Relaxed surfaces of Ba2PoZrO6 (Fm-3m)

Miller indices refer to the conventional cell with roughly a = 8.7 Å. A slab's termination, or an adsorbate's site, needn't be the most stable one. Unless it was free, the lattice is the bulk crystal's, which may come from another functional.

A (100) slab (6 Ba, 18 O, 3 Po and 3 Zr atoms), relaxed in r2SCAN with the first 10 atoms held:
30
Lattice="6.0969 0 0 0 6.0969 0 0 0 26.6451" pbc="T T F"
Zr 0 0 12.211
O 1.477 1.477 12.211
O 4.62 1.477 12.211
Po 3.048 3.048 12.211
O 1.477 4.62 12.211
O 4.62 4.62 12.211
O 0 0 14.3
Ba 3.048 0 14.367
Ba 0 3.048 14.367
O 3.048 3.048 14.434
Po 0 0 7.912
O 1.567 1.567 8.13
O 4.53 1.567 8.13
Zr 3.048 3.048 8.096
O 1.567 4.53 8.13
O 4.53 4.53 8.13
Ba 3.048 0 9.946
Ba 0 3.048 9.946
O 0 0 9.971
O 3.048 3.048 10.035
Po 0 0 16.605
O 1.57 1.57 16.612
O 4.527 1.57 16.612
Zr 3.048 3.048 16.623
O 1.57 4.527 16.612
O 4.527 4.527 16.612
Ba 3.048 0 18.484
Ba 0 3.048 18.484
O 3.048 3.048 18.649
O 0 0 18.744

A (210) slab (12 Ba, 36 O, 6 Po and 6 Zr atoms), relaxed in r2SCAN with the first 24 atoms held:
60
Lattice="8.6224 0 0 -4.3112 9.6401 0 0 0 27.3681" pbc="T T F"
O 4.311 1.868 11.726
O 0 1.988 11.786
Ba -2.156 6.748 11.756
Ba 2.156 6.748 11.756
Zr 0 3.856 12.72
O 2.088 3.856 12.72
Po 4.311 3.856 12.72
O 6.534 3.856 12.72
O 0 8.706 12.66
O 4.311 8.646 12.78
Ba 2.156 0.964 13.684
Ba 6.467 0.964 13.684
O 0 5.724 13.654
O 4.311 5.844 13.714
O 0 2.922 14.588
O -2.223 7.712 14.648
Po 0 7.712 14.648
O 2.223 7.712 14.648
Zr 4.311 7.712 14.648
O 4.311 2.862 14.708
O 4.311 0.06 15.642
Ba -2.156 4.82 15.612
Ba 2.156 4.82 15.612
O 4.311 9.58 15.582
Ba 2.173 8.949 8.188
O 4.201 3.924 8.392
O -0.371 1.265 8.934
Po -0.041 5.86 8.949
O 2.104 5.951 8.883
O 4.603 0.878 9
Zr 4.3 5.75 9.049
O -2.203 5.728 9.156
O 4.144 7.835 9.305
Ba 2.345 2.582 9.473
Ba 6.298 2.839 9.791
O 0.014 7.612 9.9
Po 0.008 0.09 10.663
O 0.045 4.807 10.655
Zr 4.293 0.032 10.764
O 2.263 0.153 10.81
O 2.121 9.498 10.879
O 4.246 5.31 10.951
O 0.065 6.258 16.418
O 2.19 2.07 16.489
O 6.359 1.775 16.558
Zr 4.33 1.896 16.605
Po -0.008 1.838 16.705
O 4.266 6.761 16.713
O 4.297 3.956 17.468
Ba -1.987 8.729 17.577
Ba 1.967 8.986 17.895
O 0.167 3.733 18.063
O -2.108 5.84 18.212
Zr 0.011 5.818 18.319
O 0.371 0.663 18.434
O 4.019 1.05 18.368
Po 4.352 5.708 18.419
O 2.208 5.617 18.485
O 0.11 7.644 18.976
Ba 2.139 2.619 19.18

A (311) slab (8 Ba, 24 O, 4 Po and 4 Zr atoms), relaxed in r2SCAN with the first 15 atoms held:
40
Lattice="6.0969 0 0 -3.0485 10.1106 0 0 0 26.199" pbc="T T F"
Po 0 5.515 11.17
Ba 0 1.838 11.82
O 3.048 1.867 11.759
O -1.572 6.937 11.84
O 1.572 6.937 11.84
Zr 3.048 8.272 12.47
Ba 3.048 4.596 13.12
O -1.572 9.608 13.099
O 1.572 9.608 13.099
O 0 4.567 13.18
Po 3.048 0.919 13.77
O 1.477 2.341 14.44
O 4.62 2.341 14.44
Ba 0 7.353 14.42
O 3.048 7.382 14.359
Ba -0.191 3.802 8.204
O 3.322 3.845 8.161
O 1.662 8.513 8.489
Po 2.918 10.061 8.662
O -0.364 6.174 9.12
O 4.554 1.219 9.29
O 1.365 1.573 9.313
Ba 3.025 6.267 9.259
Zr 2.991 2.764 9.798
O 1.723 4.211 10.505
Ba 0.013 9.117 10.541
O -2.787 9.301 10.536
O 4.707 3.842 10.613
Zr -0.032 3.722 15.159
O -1.55 5.182 15.531
O 1.535 5.2 15.527
Ba -0.032 0.218 15.648
O 3.09 0.218 15.915
Po 3.038 6.511 16.276
O -1.578 8.107 16.709
O 0.17 2.649 16.81
O 1.596 8.113 16.786
Ba 2.77 2.55 17.155
Zr -0.025 9.103 17.457
O 2.869 0.462 18.626

A (111) slab (12 Ba, 36 O, 6 Po and 6 Zr atoms), relaxed in r2SCAN with the first 22 atoms held:
60
Lattice="6.0969 0 0 0 10.5602 0 0 0 30.7344" pbc="T T F"
Po 0 3.52 12.878
Po 3.048 8.8 12.878
Ba 3.048 1.76 14.123
Ba 0 7.04 14.123
O 0 1.705 14.161
O 1.572 4.427 14.161
O 4.525 4.427 14.161
O 3.048 6.985 14.161
O 1.477 9.708 14.161
O 4.62 9.708 14.161
Zr 0 0 15.367
Zr 3.048 5.28 15.367
O 1.477 0.853 16.573
O 4.62 0.853 16.573
Ba 0 3.52 16.612
O 3.048 3.575 16.573
O 1.572 6.133 16.573
O 4.525 6.133 16.573
Ba 3.048 8.8 16.612
O 0 8.855 16.573
Po 3.048 1.76 17.856
Po 0 7.04 17.856
Po 0 10.425 8.17
O 0 8.518 8.62
O 3.048 2.974 8.878
Ba 0 3.866 9.185
Ba 3.048 8.084 9.229
O 1.481 0.358 9.365
O 4.616 0.358 9.365
O 1.475 6.023 9.484
O 4.622 6.023 9.484
Zr 3.048 1.756 10.318
Zr 0 6.957 10.436
O 1.546 2.744 11.372
O 4.551 2.744 11.372
O 1.457 8.165 11.432
O 4.64 8.165 11.432
Ba 3.048 5.147 11.474
Ba 0 10.516 11.818
O 3.048 0.222 11.902
O 0 5.504 11.887
O 0 5.057 18.848
O 3.048 10.339 18.832
Ba 0 0.044 18.916
O 1.457 2.396 19.303
O 4.64 2.396 19.303
Ba 3.048 5.413 19.261
O 1.546 7.816 19.362
O 4.551 7.816 19.362
Zr 0 3.604 20.299
Zr 3.048 8.804 20.416
O 1.475 4.537 21.251
O 4.622 4.537 21.251
O 1.481 10.202 21.369
O 4.616 10.202 21.369
Ba 3.048 2.476 21.505
Ba 0 6.694 21.55
O 3.048 7.586 21.856
O 0 2.042 22.115
Po 0 0.136 22.565
